Relaxed surfaces of Cu4Ir8Te15 (P3m1)

Miller indices refer to the conventional cell with roughly a = 7.9 Å, c = 11.0 Å. A slab's termination, or an adsorbate's site, needn't be the most stable one. Unless it was free, the lattice is the bulk crystal's, which may come from another functional.

A (0001) slab (Cu4Ir8Te15), relaxed in r2SCAN with the first 16 atoms held:
27
Lattice="8.1581 0 0 -4.0791 7.0652 0 0 0 22.3683" pbc="T T F"
Te 2.036 1.175 5.898
Te 6.122 1.175 5.898
Te 0 4.71 5.907
Te 4.079 4.714 5.898
Ir 0 0 7.256
Ir -2.035 3.535 7.254
Ir 2.035 3.535 7.254
Ir 0 7.06 7.254
Te 0 2.347 8.5
Te 4.079 2.355 8.453
Te -2.047 5.892 8.5
Te 2.047 5.892 8.5
Cu 4.079 0.095 9.9
Cu 2.122 3.485 9.9
Cu 6.036 3.485 9.9
Cu 0 0 9.964
Te 0 4.71 11.36
Te 2.065 1.192 11.508
Te 6.094 1.192 11.508
Te 4.079 4.681 11.508
Ir -1.928 3.597 12.586
Ir 1.928 3.597 12.586
Ir 0 6.936 12.586
Ir 0 0 12.682
Te 0 2.383 14.013
Te -2.016 5.874 14.013
Te 2.016 5.874 14.013

A (0001) slab with H added as an adsorbate (Cu4HIr8Te15), relaxed in r2SCAN with the first 16 atoms held:
28
Lattice="8.1581 0 0 -4.0791 7.0652 0 0 0 22.3683" pbc="T T F"
Te 2.036 1.175 5.898
Te 6.122 1.175 5.898
Te 0 4.71 5.907
Te 4.079 4.714 5.898
Ir 0 0 7.256
Ir -2.035 3.535 7.254
Ir 2.035 3.535 7.254
Ir 0 7.06 7.254
Te 0 2.347 8.5
Te 4.079 2.355 8.453
Te -2.047 5.892 8.5
Te 2.047 5.892 8.5
Cu 4.079 0.095 9.9
Cu 2.122 3.485 9.9
Cu 6.036 3.485 9.9
Cu 0 0 9.964
Te 0 4.637 11.313
Te 2.052 1.144 11.494
Te 6.106 1.144 11.494
Te 4.079 4.609 11.508
Ir -1.926 3.538 12.59
Ir 1.926 3.538 12.59
Ir 0 6.95 12.616
Ir 4.079 6.996 12.664
H 4.08 1.035 13.728
Te 0 2.317 14.007
Te -2.026 5.796 14.001
Te 2.026 5.796 14.001

A (0001) slab with H added as an adsorbate (Cu4HIr8Te15), relaxed in r2SCAN with the first 15 atoms held:
28
Lattice="8.1581 0 0 -4.0791 7.0652 0 0 0 22.3683" pbc="T T F"
Te 0 2.378 5.875
Te -2.02 5.876 5.875
Te 2.02 5.876 5.875
Ir 0 0 7.21
Ir -1.931 3.596 7.295
Ir 1.931 3.596 7.295
Ir 0 6.939 7.295
Te 2.067 1.193 8.393
Te 6.091 1.193 8.393
Te 4.079 4.679 8.393
Te 0 4.71 8.512
Cu 0 0 9.904
Cu 4.079 0.095 9.968
Cu 2.122 3.485 9.968
Cu 6.036 3.485 9.968
Te 4.079 2.356 11.386
Te 0 2.274 11.462
Te -2.11 5.929 11.462
Te 2.11 5.929 11.462
Ir 4.079 0.013 12.635
Ir 2.05 3.527 12.636
Ir 6.108 3.527 12.636
Ir 0 0.001 12.987
Te 0 4.711 13.973
Te 2.162 1.249 14.059
Te 5.996 1.249 14.059
Te 4.079 4.57 14.059
H 0 0.009 14.548

A (0001) slab with S added as an adsorbate (Cu4Ir8STe15), relaxed in r2SCAN with the first 16 atoms held:
28
Lattice="8.1581 0 0 -4.0791 7.0652 0 0 0 22.3683" pbc="T T F"
Te 2.036 1.175 5.898
Te 6.122 1.175 5.898
Te 0 4.71 5.907
Te 4.079 4.714 5.898
Ir 0 0 7.256
Ir -2.035 3.535 7.254
Ir 2.035 3.535 7.254
Ir 0 7.06 7.254
Te 0 2.347 8.5
Te 4.079 2.355 8.453
Te -2.047 5.892 8.5
Te 2.047 5.892 8.5
Cu 4.079 0.095 9.9
Cu 2.122 3.485 9.9
Cu 6.036 3.485 9.9
Cu 0 0 9.964
Te 2.031 1.168 11.413
Te 6.134 1.168 11.412
Te 4.083 4.722 11.413
Te 0.004 4.708 11.514
Ir 4.083 0.042 12.624
Ir 2.082 3.508 12.624
Ir 6.085 3.508 12.624
Ir -4.075 7.063 12.641
S 4.084 2.352 13.617
Te 0.004 2.346 13.989
Te -2.04 5.888 13.99
Te 2.049 5.888 13.989
